Relaxed structures from a DFT study of Pt on Al's site in GaAlAs2 (P-4m2)

They can include metastable forms and reference structures, such as a clean host or a free molecule. Learned potentials proposed many of the starting structures, and made any amorphous part.

A periodic cell (Al11As24Ga12Pt, charge +1), relaxed in r2SCAN:
48
Lattice="-4.0142 -8.0284 -5.6691 4.0142 -8.0284 5.6691 -8.0284 4.0142 5.6691" pbc="T T T"
Ga -4.021 -8.012 -5.64
Al -6.178 -6.006 -2.801
As -1.997 -7.964 -1.517
As -2.028 -4.093 -1.505
As -2.018 -12.037 -1.409
As -6.037 -8.037 -1.449
As -6.065 -3.981 -1.409
Ga -4.019 -7.996 -0.054
Ga -0.013 -12.034 0.026
Ga -7.998 -8.055 0.024
Ga -4.029 -4.052 -0.043
Ga -8.04 -4.007 0.068
As -4.023 -10.013 1.387
As -0.049 -10.011 1.403
As -7.981 -6.042 1.435
As -4.014 -6.031 1.412
As -0.012 -6.029 1.413
As -3.926 -2.02 1.366
As 0.013 -2.029 1.375
As -0.135 -14.033 1.544
As -7.896 -2.011 1.57
Pt -10.041 -2.004 2.668
Al -2.044 -10.011 2.832
Al 1.973 -10.013 2.785
Al -10.015 -6.039 2.766
Al -2.015 -6.025 2.833
Al -1.965 -2.019 2.813
Al -6.004 -10.018 2.853
Al -5.993 -6.044 2.87
Al -5.85 -2.03 2.858
As -2.004 -4.015 4.231
As -6.018 -12.011 4.296
As -6.013 -8.045 4.309
As -2.03 -8.03 4.267
As 1.99 -8.02 4.273
As -5.976 -4.029 4.258
As -5.973 -0.012 4.252
Ga -8.02 -3.983 5.607
Ga -8.021 -0.048 5.597
Ga -4.013 -8.029 5.741
Ga -0.022 -8.014 5.676
Ga -3.984 -4.011 5.683
Ga -0.02 -4.004 5.665
As -4.019 -6.004 7.125
As -0.089 -6.006 7.088
As -4 -2.02 7.118
Al -6.028 -2.005 8.483
Al -2.039 -6.006 8.557

A periodic cell (Al11As24Ga12Pt, charge +1, atomic moments summing to 1.3 μB), relaxed in r2SCAN:
48
Lattice="-4.0142 -8.0284 -5.6691 4.0142 -8.0284 5.6691 -8.0284 4.0142 5.6691" pbc="T T T"
Al -6.014 -6.022 -2.825
Pt -2 -6.017 -2.817
As -2.009 -12.022 -1.42
As -6.027 -8.024 -1.421
As -2.01 -7.99 -1.382
As -2.023 -4.053 -1.375
As -6.022 -4.006 -1.425
Ga -4.042 -8.011 0.022
Ga -8.039 -4.026 -0.026
Ga -4.046 -4.026 0.026
As 0.026 -14.047 1.427
As -4.008 -10.04 1.414
As -0.007 -10.047 1.416
As -8.027 -6.013 1.41
As -4.025 -6.019 1.449
As -8.049 -2.011 1.422
As -4.022 -1.999 1.426
As -0.021 -1.992 1.417
As 0 -6.018 1.45
Al -6.019 -10.029 2.818
Al -2.008 -10.032 2.832
Al -10.036 -5.994 2.793
Al -6.037 -6.011 2.843
Al -2.012 -6.013 2.849
Al -6.031 -2.011 2.849
Al -2.019 -2.004 2.845
As -6.019 -12.042 4.223
As -6.02 -8.031 4.233
As -2.001 -8.033 4.244
As -6.023 0.005 4.243
As 2.008 -8.047 4.253
As -6.024 -4.013 4.254
As -2.011 -4.009 4.25
Ga -8.014 -8.013 5.645
Ga -4.018 -8.023 5.643
Ga 0.001 -8.032 5.669
Ga -8.008 -3.995 5.685
Ga -4.015 -4.013 5.669
Ga -0.003 -4.011 5.664
Ga -8.008 -0.015 5.677
Ga -4.02 -0.004 5.664
As -4.002 -6.035 7.081
As 0.017 -6.021 7.08
As -4.013 -2.009 7.086
Al -6.013 -6.049 8.464
Al -1.994 -6.029 8.49
Al -6.011 -2.004 8.496
Ga -3.996 -4.028 11.311

A periodic cell (Al11As24Ga12Pt, charge +3), relaxed in r2SCAN:
48
Lattice="-4.0142 -8.0284 -5.6691 4.0142 -8.0284 5.6691 -8.0284 4.0142 5.6691" pbc="T T T"
Al -6.015 -6.028 -2.774
Pt -1.995 -6.036 -2.77
As -2.019 -8.082 -1.456
As -1.992 -12.072 -1.398
As -6.027 -8.054 -1.44
As -6.046 -3.992 -1.402
As -2.04 -4.008 -1.442
Ga -4.062 -8.039 -0.002
Ga -8.085 -4.08 -0.024
Ga -4.065 -4.042 0.014
As -3.998 -10.056 1.395
As -0.009 -10.037 1.431
As -8.025 -6.053 1.395
As -4.003 -6.046 1.41
As -0.01 -6.048 1.424
As -8.116 -2.016 1.437
As -4.048 -2.015 1.412
As -0.041 -2.04 1.404
As 0.093 -14.051 1.452
Al -10.042 -6.107 2.749
Al -6.017 -10.034 2.793
Al -2.022 -10.026 2.835
Al -6.023 -6.027 2.804
Al -2.012 -6.036 2.84
Al -2.038 -2.041 2.833
Al -6.035 -2.038 2.884
As -6.022 -12.043 4.208
As -6.007 -8.038 4.214
As -6.011 -4.052 4.246
As -2 -4.035 4.237
As -6.016 -0.005 4.234
As -2.009 -8.046 4.267
As 2.013 -8.025 4.288
Ga -7.974 -7.971 5.634
Ga -4.041 -7.982 5.638
Ga -8.002 -4.011 5.646
Ga -8.002 -0.056 5.641
Ga -4.012 -0.042 5.649
Ga -7.984 3.944 5.64
Ga -0.002 -8.04 5.673
Ga -3.991 -4.018 5.653
Ga 0.001 -4.027 5.652
As -3.981 -6.023 7.084
As 0.049 -6.028 7.073
As -4.013 -2.026 7.075
Al -5.997 -5.971 8.44
Al -1.966 -6.04 8.484
Al -6.009 -2.024 8.472

A periodic cell (Al11As24Ga12Pt, charge -1), relaxed in r2SCAN:
48
Lattice="-4.0142 -8.0284 -5.6691 4.0142 -8.0284 5.6691 -8.0284 4.0142 5.6691" pbc="T T T"
Al -5.96 -6.006 -2.896
As -2.045 -11.977 -1.477
As -5.974 -4.027 -1.461
As -5.994 -7.989 -1.425
As -1.88 -7.911 -1.384
As -2.101 -4.104 -1.315
Ga -0.06 -12.032 -0.051
Ga -7.978 -4.051 -0.079
Ga -4.011 -12.018 0.003
Ga -3.945 -7.958 -0.021
Ga -0.058 -4.007 0.032
Ga 0.044 -8.042 0.069
Ga -4.053 -3.951 0.083
As 0.037 -13.983 1.365
As 0.004 -10.072 1.43
As -3.997 -10 1.401
As -8.021 -6.032 1.393
As -8.052 -2.148 1.4
As -0.002 -1.95 1.42
As -4.026 -5.994 1.461
As 0.009 -6.019 1.463
As -4.035 -1.943 1.485
Al -6.01 -10.044 2.814
Al -1.997 -10.037 2.831
Al -6.037 -6.035 2.848
Al 2.012 -6.013 2.842
Al -10.018 -5.905 2.81
Pt -10.033 -1.969 2.824
Al -6.082 -2.025 2.839
Al 1.99 -10.147 2.86
Al -2.01 -6.015 2.86
Al -1.996 -1.971 2.854
As -6.013 -12.068 4.207
As 2.014 -8.062 4.229
As -6.047 -8.049 4.235
As -2.027 -8.037 4.253
As -6.021 -4.029 4.26
As -2.01 -4 4.258
As -6.071 -0.013 4.255
Ga -4.023 -0.019 5.646
Ga -8.011 -11.982 5.652
Ga -4.05 -8.139 5.681
Ga 0.003 -8.021 5.66
Ga -4.024 -4.058 5.682
As -4.039 -6.098 7.086
As 0.004 -6.012 7.08
As -4.015 -2.03 7.083
Al -2.021 -6.053 8.485

A periodic cell (Al11As24Ga12Pt, charge -1, atomic moments summing to 1.3 μB), relaxed in r2SCAN:
48
Lattice="-4.0142 -8.0284 -5.6691 4.0142 -8.0284 5.6691 -8.0284 4.0142 5.6691" pbc="T T T"
Al -6.093 -6.017 -2.843
As -1.993 -7.968 -1.468
As -1.996 -4.082 -1.468
As -2.029 -12.032 -1.439
As -6.022 -8.022 -1.424
As -6.021 -4.015 -1.421
Ga -0.031 -16.029 0.022
Ga -0.035 -12.067 0.015
Ga -8.015 -8.02 0.016
Ga -3.981 -8.024 -0.028
Ga -0.022 -8.035 -0.024
Ga -8.007 -3.98 0.046
Ga -3.977 -4.026 -0.031
Ga -0.019 -4.009 -0.026
As -0.105 -14.047 1.444
As -4.024 -10.034 1.419
As -0.02 -10.048 1.415
As -8.004 -6.017 1.44
As -4.014 -6.026 1.419
As 0.001 -6.021 1.404
As -3.957 -2.007 1.404
As 0.02 -1.998 1.413
As -7.938 -2.002 1.488
Pt -10.058 -2.009 2.691
Al 1.977 -10.066 2.837
Al -2.016 -10.042 2.835
Al -10.024 -5.99 2.832
Al -2 -6.02 2.821
Al 1.993 -6.021 2.824
Al -5.936 -2.005 2.837
Al -1.974 -1.994 2.83
Al -6.017 -10.035 2.86
Al -6.002 -6.031 2.862
As -2.012 -8.026 4.236
As 1.989 -8.035 4.234
As -2.013 -4.011 4.235
As -6.023 -12.03 4.288
As -6.021 -8.038 4.285
As -6.006 -4.012 4.255
As -6.005 0.001 4.256
Ga -3.997 -8.054 5.712
Ga -0.009 -8.025 5.668
Ga -4.01 -4.022 5.684
Ga -0.013 -4.012 5.666
As -4.031 -6.022 7.113
As -0.065 -6.018 7.089
As -4.008 -2.008 7.104
Al -2.037 -6.008 8.537

A periodic cell (Al11As24Ga12Pt, charge -3), relaxed in r2SCAN:
48
Lattice="-4.0142 -8.0284 -5.6691 4.0142 -8.0284 5.6691 -8.0284 4.0142 5.6691" pbc="T T T"
Al -5.973 -6.026 -2.906
Al -2.026 -9.971 -2.781
As -2.055 -12.041 -1.465
As -6.016 -8.001 -1.411
As -2.017 -7.981 -1.433
As -1.997 -4.057 -1.441
As -5.977 -4.045 -1.449
Ga -0.06 -12.124 0.002
Ga -3.961 -8.059 -0.007
Ga -0.079 -8.076 -0.011
Ga -8.043 -7.995 -0.004
Ga -7.984 -3.953 -0.003
Ga -3.944 -3.983 -0.021
Ga -0.069 -3.951 0
As 0.039 -14.071 1.41
As -4.039 -10.067 1.449
As -0.002 -10.095 1.412
As -8.053 -5.99 1.428
As -4.025 -6.017 1.41
As -0.006 -6.012 1.371
As -8.05 -2.004 1.423
As -4.012 -1.974 1.444
As 0.009 -1.957 1.445
Al -1.993 -10.068 2.825
Al -6.031 -6.022 2.828
Al -1.999 -6.009 2.795
Al 1.964 -6.018 2.812
Pt -10.03 -2.008 2.803
Al -6.062 -1.979 2.796
Al -1.999 -1.964 2.838
Al -6.039 -10.054 2.861
Al 1.968 -10.099 2.872
As -6.042 -8.027 4.245
As -1.999 -8.016 4.192
As 1.97 -8.036 4.189
As -6.065 -4.001 4.23
As -2.036 -4.004 4.232
As -6.04 -12.061 4.261
As -6.054 0.014 4.251
Ga -3.994 -8.092 5.665
Ga -0.008 -8.023 5.651
Ga 3.954 -7.982 5.668
Ga -4.061 -4.028 5.662
Ga -0.024 -4.025 5.665
As -4.058 -6.043 7.078
As -0.035 -6.029 7.092
As -4.028 -2.003 7.087
Al -2.05 -6.017 8.497

A periodic cell (Al11As24Ga12Pt, charge -2, atomic moments summing to 0.6 μB), relaxed in r2SCAN:
48
Lattice="-4.0142 -8.0284 -5.6691 4.0142 -8.0284 5.6691 -8.0284 4.0142 5.6691" pbc="T T T"
Al -5.996 -6.034 -2.882
Al -2.002 -9.941 -2.803
As -2.032 -12.013 -1.451
As -6.01 -8.01 -1.401
As -1.992 -7.928 -1.401
As -2.006 -4.103 -1.377
As -5.977 -4.044 -1.443
Ga -0.038 -12.103 0.001
Ga -0.034 -8.055 0.023
Ga -8.037 -8.015 0.004
Ga -3.968 -8.022 0.014
Ga -7.975 -3.983 -0.012
Ga -3.978 -3.989 0.02
Ga -0.036 -3.985 0.026
As -0.008 -14.071 1.404
As -4.02 -10.05 1.44
As 0.004 -10.087 1.418
As -8.029 -6.003 1.429
As -4.024 -6.01 1.449
As 0.01 -6.019 1.426
As -8.007 -2.034 1.417
As 0.016 -1.969 1.444
As -3.996 -1.978 1.456
Al -1.99 -10.063 2.833
Al -1.996 -6.013 2.831
Al 1.993 -6.023 2.841
Pt -10.035 -1.986 2.779
Al -6.037 -1.998 2.814
Al -6.024 -10.058 2.854
Al 1.989 -10.138 2.861
Al -6.028 -6.03 2.857
Al -1.986 -1.976 2.852
As 1.997 -8.067 4.208
As -1.993 -8.029 4.217
As -6.046 -4.008 4.25
As -6.021 -12.066 4.258
As -6.03 -8.046 4.255
As -2.02 -4.006 4.253
As -6.045 -0.002 4.259
Ga -3.99 -8.097 5.669
Ga 0.008 -8.033 5.662
Ga 3.986 -8.001 5.667
Ga -4.044 -4.033 5.677
Ga -0.006 -4.018 5.674
As -4.038 -6.059 7.086
As -0.026 -6.031 7.092
As -4.019 -2.013 7.098
Al -2.035 -6.033 8.505

A periodic cell (Al11As24Ga12Pt, atomic moments summing to 0.6 μB), relaxed in r2SCAN:
48
Lattice="-4.0142 -8.0284 -5.6691 4.0142 -8.0284 5.6691 -8.0284 4.0142 5.6691" pbc="T T T"
Al -6.004 -6.006 -2.863
Pt -2.155 -6.047 -2.854
As -2.045 -11.983 -1.472
As -5.99 -8.004 -1.429
As -1.909 -7.936 -1.353
As -1.99 -4.118 -1.368
As -6.011 -4.012 -1.421
Ga -4.015 -12.031 -0.004
Ga -8.009 -8.027 -0.011
Ga -3.976 -7.991 0.007
Ga -8.03 -4.012 -0.01
Ga -4.013 -4.014 0.023
Ga 0.016 -4.024 0.03
As -0.042 -14.002 1.315
As 0 -10.076 1.425
As -3.997 -10.027 1.41
As -8.018 -6.015 1.413
As -4.022 -1.992 1.437
As -0.008 -1.965 1.411
As -4.015 -6.01 1.455
As 0.018 -6.02 1.467
As -8.094 -2.043 1.479
Al -6.011 -10.031 2.819
Al -2.001 -10.038 2.839
Al -6.025 -6.017 2.849
Al -10.028 -5.925 2.803
Al -6.051 -2.02 2.847
Al -2.004 -1.989 2.842
Al -2.005 -6.02 2.86
As -6.016 -12.046 4.222
As 1.991 -8.073 4.221
As -6.029 -8.034 4.236
As -2.007 -4.004 4.249
As -2.024 -8.041 4.259
As -6.01 -4.02 4.267
As -6.016 -0.004 4.254
Ga -8.074 -7.997 5.592
Ga -4.042 -8.074 5.686
Ga -0.003 -8.032 5.665
Ga -7.973 -4.019 5.737
Ga -4.006 -4.025 5.676
As -4.012 -6.05 7.087
As -0.002 -6.019 7.078
As -4.006 -2.009 7.086
Al -6.017 -6.116 8.485
Al -2.005 -6.037 8.497
Al -6.006 -2.002 8.507
Ga -4.024 -4.005 11.289

A periodic cell (Al11As24Ga12Pt, atomic moments summing to 1.9 μB), relaxed in r2SCAN:
48
Lattice="-4.0142 -8.0284 -5.6691 4.0142 -8.0284 5.6691 -8.0284 4.0142 5.6691" pbc="T T T"
Al -6.008 -6.02 -2.824
Pt -2 -6.016 -2.811
As -2.007 -12.044 -1.421
As -6.022 -8.025 -1.419
As -2.014 -8.041 -1.416
As -6.021 -4.009 -1.418
As -2.01 -3.999 -1.41
Ga -4.016 -8.032 0.008
Ga -0.008 -8.035 -0.004
Ga -12.036 -4.016 -0.004
Ga -8.038 -4.015 -0.002
Ga -4.015 -4.008 0.005
Ga -0.003 -4.011 0.003
As 0.024 -14.053 1.427
As -4.014 -10.046 1.423
As -0.002 -10.048 1.424
As -8.03 -6.02 1.416
As -4.014 -6.019 1.421
As -0.001 -6.024 1.419
As -8.044 -2.002 1.418
As -4.024 -1.996 1.429
As -0.01 -1.997 1.425
Al -6.023 -10.034 2.833
Al -2.006 -10.038 2.837
Al -10.037 -6.023 2.821
Al -6.023 -6.015 2.83
Al -2.005 -6.016 2.832
Al -6.036 -2.005 2.847
Al -2.013 -1.999 2.841
As -6.024 -12.044 4.237
As -6.021 -8.024 4.235
As -2.003 -8.027 4.24
As 2.006 -8.028 4.25
As -6.027 -4.015 4.247
As -2.009 -4.011 4.243
As -6.028 0.006 4.246
Ga -8.017 -8.031 5.667
Ga -4.017 -8.024 5.659
Ga -0.001 -8.028 5.672
Ga -4.016 -4.012 5.667
Ga -0.002 -4.016 5.666
Ga -4.018 0.001 5.665
As -4.008 -6.022 7.084
As 0.01 -6.022 7.088
As -4.015 -2.006 7.088
Al -6.016 -6.019 8.49
Al -2.001 -6.023 8.5
Al -6.024 -2.007 8.495

A periodic cell (Al11As24Ga12Pt, charge +2, atomic moments summing to 0.6 μB), relaxed in r2SCAN:
48
Lattice="-4.0142 -8.0284 -5.6691 4.0142 -8.0284 5.6691 -8.0284 4.0142 5.6691" pbc="T T T"
Al -6.086 -6.01 -2.789
As -1.998 -8.035 -1.465
As -2.027 -4.025 -1.454
As -2.006 -12.047 -1.4
As -6.034 -8.039 -1.444
As -6.054 -3.979 -1.405
Ga -4.042 -8.006 -0.028
Ga -12.024 -4.028 -0.002
Ga -8.064 -4.037 0.02
Ga -4.05 -4.036 -0.01
As -4.012 -10.022 1.393
As -0.031 -10.025 1.426
As -8.005 -6.041 1.414
As -4.011 -6.029 1.413
As -0.014 -6.035 1.427
As -3.995 -2.01 1.398
As -0.015 -2.022 1.391
As -0.013 -14.035 1.496
As -8.013 -2.005 1.498
Al -6.012 -10.017 2.825
Al -2.037 -10.009 2.838
Al -10.029 -6.069 2.758
Al -6.011 -6.028 2.839
Al -2.018 -6.021 2.84
Pt -10.031 -2.007 2.831
Al -2.002 -2.024 2.824
Al -5.957 -2.027 2.873
As -2.001 -4.016 4.238
As -6.001 0.001 4.244
As -6.019 -12.017 4.253
As -6.012 -8.034 4.264
As -2.022 -8.027 4.271
As 1.997 -8.013 4.285
As -5.994 -4.034 4.256
Ga -8.002 -3.998 5.643
Ga -8.008 -0.046 5.633
Ga -8.009 -7.991 5.667
Ga -4.03 -7.991 5.691
Ga -0.017 -8.019 5.681
Ga -3.988 -4.008 5.669
Ga -0.009 -4.006 5.662
Ga -4.004 -0.029 5.669
As -3.999 -6.004 7.109
As -0.013 -6.007 7.086
As -4.007 -2.016 7.098
Al -6.026 -5.972 8.45
Al -2 -6.013 8.522
Al -6.018 -2.006 8.479

A periodic cell (Al11As24Ga12Pt, atomic moments summing to 0.6 μB), relaxed in r2SCAN:
48
Lattice="-4.0142 -8.0284 -5.6691 4.0142 -8.0284 5.6691 -8.0284 4.0142 5.6691" pbc="T T T"
Ga -4.028 -8.01 -5.614
Al -6.161 -6.013 -2.8
As -2.012 -7.993 -1.516
As -2.016 -4.054 -1.543
As -2.017 -12.054 -1.411
As -6.035 -8.038 -1.435
As -6.067 -3.988 -1.399
Ga -3.997 -8.028 -0.051
Ga -4.004 -4.064 -0.061
Ga -0.018 -12.055 0.045
Ga -8.005 -8.035 0.029
Ga -8.042 -3.982 0.096
As -4.031 -10.029 1.404
As -0.042 -10.015 1.407
As -4.011 -6.041 1.401
As -0.007 -6.029 1.388
As -3.927 -2.03 1.361
As 0.017 -2.035 1.387
As -0.131 -14.023 1.536
As -7.997 -6.03 1.451
As -7.896 -1.962 1.548
Pt -10.034 -1.991 2.674
Al -2.037 -10.024 2.833
Al 1.975 -10.002 2.793
Al -10.026 -6.05 2.814
Al -2.003 -6.022 2.814
Al 1.993 -6.02 2.817
Al -5.864 -2.026 2.845
Al -1.968 -2.012 2.814
Al -6.012 -10.025 2.867
Al -5.991 -6.043 2.866
As -2.017 -8.021 4.243
As -2.006 -4.014 4.225
As -5.976 -0.008 4.246
As -6.025 -12.013 4.311
As -6.014 -8.041 4.306
As 1.997 -8.016 4.268
As -5.986 -4.023 4.252
Ga -8.05 -4.007 5.601
Ga -8.032 -0.039 5.59
Ga -3.994 -8.03 5.729
Ga -0.018 -8.021 5.67
Ga -3.991 -4.009 5.681
Ga -0.018 -4.014 5.666
As -4.019 -5.997 7.115
As -0.085 -6.016 7.092
As -4.004 -2.011 7.115
Al -2.041 -5.999 8.556

A periodic cell (Al23As48Ga24Pt, charge -2, atomic moments summing to 0.7 μB), relaxed in r2SCAN:
96
Lattice="8.0284 0 -11.3381 4.0142 12.0426 -5.6691 8.0284 4.0142 11.3381" pbc="T T T"
Al 10.063 10.037 -14.171
As 14.085 12.097 -12.858
As 10.046 8.022 -12.753
As 10.053 12.052 -12.772
Ga 12.116 12.059 -11.404
Ga 8.002 3.96 -11.3
Ga 8.04 8.009 -11.324
Ga 12.054 8.002 -11.317
Ga 8.053 12.042 -11.347
As 8.009 1.978 -9.9
As 8.039 6.006 -9.903
As 12.026 5.992 -9.902
As 8.037 10.036 -9.916
As 12.063 10.038 -9.939
As 16.051 14.046 -9.949
Pt 10.023 2.08 -8.54
Al 6.034 6.014 -8.496
Al 10.033 5.996 -8.457
Al 6.029 10.048 -8.493
Al 10.065 10.043 -8.522
Al 14.056 10.023 -8.508
Al 14.055 14.044 -8.528
As 6.042 4.005 -7.094
As 10.044 4.015 -7.078
As 6.031 8.029 -7.085
As 10.039 8.046 -7.1
As 14.044 8.021 -7.085
As 6.024 12.044 -7.069
As 10.064 12.044 -7.121
As 14.067 12.039 -7.098
Ga 4.04 4.008 -5.673
Ga 8.078 4.055 -5.682
Ga 11.997 4.051 -5.671
Ga 4.024 8.037 -5.655
Ga 8.044 8.04 -5.658
Ga 12.03 8.035 -5.664
Ga 16.071 12.038 -5.668
Ga 8.065 12.081 -5.664
Ga 12.053 12.055 -5.685
As 8.045 2.019 -4.28
As 4.028 10.052 -4.253
As 8.034 10.05 -4.256
As 12.043 10.055 -4.253
As 16.084 14.056 -4.25
As 4.025 2.006 -4.243
As 4.018 6.018 -4.239
As 8.019 6.045 -4.222
As 12.048 6.053 -4.22
As 16.066 10.031 -4.237
As 12.081 14.054 -4.244
Al 6.055 2.005 -2.855
Al 10.05 14.041 -2.854
Al 2.016 1.999 -2.819
Al 2.017 5.996 -2.808
Al 6.024 6.018 -2.811
Al 10.032 6.036 -2.826
Al 14.043 6.033 -2.825
Al 10.031 10.046 -2.839
Al 14.043 10.038 -2.84
Al 6.033 10.057 -2.828
Al 14.081 14.045 -2.838
As 14.026 3.998 -1.459
As 2.001 3.995 -1.387
As 6.014 3.997 -1.42
As 10.029 4.01 -1.434
As 6.013 8.028 -1.414
As 10.02 8.042 -1.414
As 14.04 8.043 -1.424
As 10.043 12.045 -1.418
As 14.062 12.04 -1.415
Ga 8.024 4.005 -0.009
Ga 12.037 4.02 -0.018
Ga 16.022 4.057 0
Ga 8.012 8.023 0.011
Ga 12.03 8.028 -0.005
Ga 7.986 12.034 -0.045
Ga 12.04 12.035 -0.003
Ga 4.014 3.931 0.058
As 8.007 6.012 1.426
As 12.005 6.023 1.417
As 8.036 10.034 1.429
As 12.051 10.034 1.43
As 12.049 14.05 1.422
As 4.024 1.947 1.488
Al 6 6.003 2.841
Al 10.012 6.014 2.83
Al 14.047 6.022 2.79
Al 10.039 10.027 2.838
Al 10.013 14.039 2.805
As 10.041 4.01 4.25
As 10.047 12.041 4.247
As 6.003 4.003 4.253
As 10.043 8.023 4.253
Ga 8.015 4.014 5.659
Ga 8.028 8.021 5.67
As 8.032 6.02 7.1

A periodic cell (Al23As48Ga24Pt, atomic moments summing to 0.6 μB), relaxed in r2SCAN:
96
Lattice="8.0284 0 -11.3381 4.0142 12.0426 -5.6691 8.0284 4.0142 11.3381" pbc="T T T"
Al 10.034 6.025 -14.172
Al 10.049 10.05 -14.18
As 10.034 8.041 -12.764
As 10.065 12.068 -12.782
Ga 12.112 12.096 -11.407
Ga 8.04 0.057 -11.313
Ga 12.036 8.023 -11.341
As 12.073 10.061 -9.961
As 8.03 2.104 -9.936
As 12.018 6.011 -9.905
As 8.007 6.05 -9.937
As 8.032 10.061 -9.925
As 16.064 14.051 -9.918
Pt 9.995 1.963 -8.507
Al 9.998 6.019 -8.514
Al 6.023 10.048 -8.508
Al 10.052 10.049 -8.538
Al 14.051 10.032 -8.503
Al 14.055 14.047 -8.51
As 6 4.031 -7.096
As 9.978 3.994 -7.134
As 6.022 8.04 -7.094
As 10.034 8.034 -7.115
As 14.035 8.022 -7.095
As 6.021 12.05 -7.087
As 10.046 12.041 -7.109
As 14.054 12.044 -7.094
Ga 4.034 0.019 -5.687
Ga 7.999 4.028 -5.681
Ga 11.994 3.987 -5.713
Ga 8.031 8.02 -5.685
Ga 12.026 8.019 -5.68
Ga 4.023 8.06 -5.66
Ga 8.031 12.011 -5.68
Ga 12.041 12.046 -5.682
Ga 16.063 12.047 -5.669
As 8.037 2.022 -4.261
As 12.019 6.007 -4.267
As 8.046 10.012 -4.258
As 12.03 10.04 -4.266
As 16.057 10.04 -4.25
As 4.016 2.02 -4.249
As 4.013 6.042 -4.244
As 8.011 6.02 -4.24
As 4.037 10.071 -4.234
As 12.032 14.046 -4.247
As 16.061 14.059 -4.247
Al 14.03 6.012 -2.854
Al 14.034 10.046 -2.862
Al 6.021 2.005 -2.842
Al 6.001 6.003 -2.814
Al 10.024 6.012 -2.84
Al 6.054 10.017 -2.838
Al 10.039 10.025 -2.836
Al 10.035 14.018 -2.808
Al 14.05 14.052 -2.842
As 14.001 8.04 -1.465
As 1.984 4.014 -1.42
As 5.981 3.985 -1.386
As 10.022 4.009 -1.422
As 14.053 4.025 -1.415
As 6.016 8.012 -1.409
As 10.018 8.02 -1.423
As 6.176 12.019 -1.446
As 10.069 12.018 -1.402
As 14.054 12.046 -1.435
Ga 8.013 4.007 0.002
Ga 12.036 4.019 -0.007
Ga 8.021 8.016 0.008
Ga 12.023 8.033 -0.008
Ga 15.998 8.075 -0.045
Ga 8.095 12.008 0.045
Ga 12.07 12.042 0.007
Ga 16.052 12.069 -0.012
Ga 3.944 3.968 0.061
As 8.018 6.014 1.427
As 12.032 6.029 1.413
As 12.042 10.037 1.423
As 12.047 14.059 1.419
As 3.98 1.905 1.486
As 8.047 10.006 1.458
Al 6.006 6.007 2.834
Al 10.031 6.021 2.832
Al 14.048 6.053 2.815
Al 14.044 10.047 2.828
Al 10.041 14.06 2.837
Al 10.053 10.031 2.856
As 6.005 4 4.244
As 10.042 4.015 4.242
As 10.032 8.024 4.256
As 10.044 12.053 4.253
Ga 8.025 4.016 5.656
Ga 8.016 8.029 5.664
Ga 12.035 8.041 5.674
As 8.021 6.023 7.086
Al 10.031 6.02 8.498

A periodic cell (Al23As48Ga24Pt, charge +1), relaxed in r2SCAN:
96
Lattice="8.0284 0 -11.3381 4.0142 12.0426 -5.6691 8.0284 4.0142 11.3381" pbc="T T T"
Al 10.042 10.047 -14.183
As 10.038 8.038 -12.773
As 10.045 12.061 -12.78
Ga 12.044 8.021 -11.361
Ga 12.092 12.089 -11.426
As 12.076 10.057 -9.979
As 8.04 2.116 -9.856
As 12.03 6.002 -9.929
As 7.998 6.068 -9.944
As 8.027 10.059 -9.932
As 16.069 14.043 -9.93
Al 10.002 6.067 -8.556
Al 10.055 10.045 -8.56
Pt 10.058 2.038 -8.494
Al 14.055 10.031 -8.527
Al 14.057 14.042 -8.521
As 5.976 4.049 -7.081
As 9.907 4.049 -7.147
As 6.016 8.041 -7.102
As 10.044 8.045 -7.116
As 14.044 8.019 -7.118
As 10.07 12.028 -7.125
As 14.063 12.034 -7.112
As 6.043 12.053 -7.088
Ga 7.954 4.041 -5.653
Ga 12.003 3.959 -5.743
Ga 8.03 8.003 -5.703
Ga 12.046 8.014 -5.694
Ga 8.071 11.962 -5.708
Ga 12.064 12.025 -5.689
Ga 16.063 12.041 -5.68
As 4.008 2.015 -4.257
As 8.039 2.009 -4.278
As 12.024 5.984 -4.298
As 8.066 9.988 -4.272
As 12.059 10.017 -4.27
As 16.059 10.032 -4.262
As 12.053 14.034 -4.275
As 16.064 14.05 -4.261
As 4.002 6.038 -4.249
As 8.013 6.029 -4.233
As 4.031 10.049 -4.242
Al 6.022 1.997 -2.857
Al 10.039 6.005 -2.851
Al 14.042 6.004 -2.862
Al 6.065 9.985 -2.878
Al 10.063 10.008 -2.852
Al 14.058 10.037 -2.851
Al 14.056 14.052 -2.85
Al 5.994 5.999 -2.823
Al 18.057 10.041 -2.838
Al 10.077 14.004 -2.82
As 6.146 12.033 -1.512
As 1.995 4.011 -1.421
As 5.995 3.977 -1.401
As 10.041 4.004 -1.437
As 14.087 4.04 -1.389
As 6.03 8.01 -1.424
As 10.04 8.01 -1.436
As 14.029 8.018 -1.448
As 10.081 12.005 -1.426
As 14.055 12.047 -1.442
Ga 3.962 3.954 0.046
Ga 8.029 4 -0.015
Ga 12.051 4.014 -0.009
Ga 8.039 8.008 -0.011
Ga 12.036 8.028 -0.011
Ga 16.037 8.093 -0.022
Ga 8.104 12.023 0.003
Ga 12.074 12.043 0.003
Ga 16.055 12.082 -0.029
Ga 0.069 0.043 0.057
As 8.033 6.004 1.408
As 12.044 6.024 1.405
As 8.037 10.012 1.411
As 12.041 10.034 1.408
As 12.05 14.057 1.41
As 4.02 1.863 1.46
Al 6.017 6.011 2.812
Al 10.037 6.025 2.827
Al 10.043 10.045 2.827
Al 14.033 10.053 2.825
Al 10.059 14.071 2.841
Al 14.051 14.063 2.827
Al 14.019 6.064 2.864
As 6.008 3.996 4.214
As 10.033 4.016 4.23
As 10.018 8.035 4.234
As 10.038 12.054 4.237
Ga 8.021 4.013 5.649
Ga 12.042 4.032 5.652
Ga 8.014 8.028 5.654
Ga 12.003 8.045 5.677
Ga 12.041 12.06 5.66
As 8.022 6.018 7.071
Al 10.027 6.023 8.494
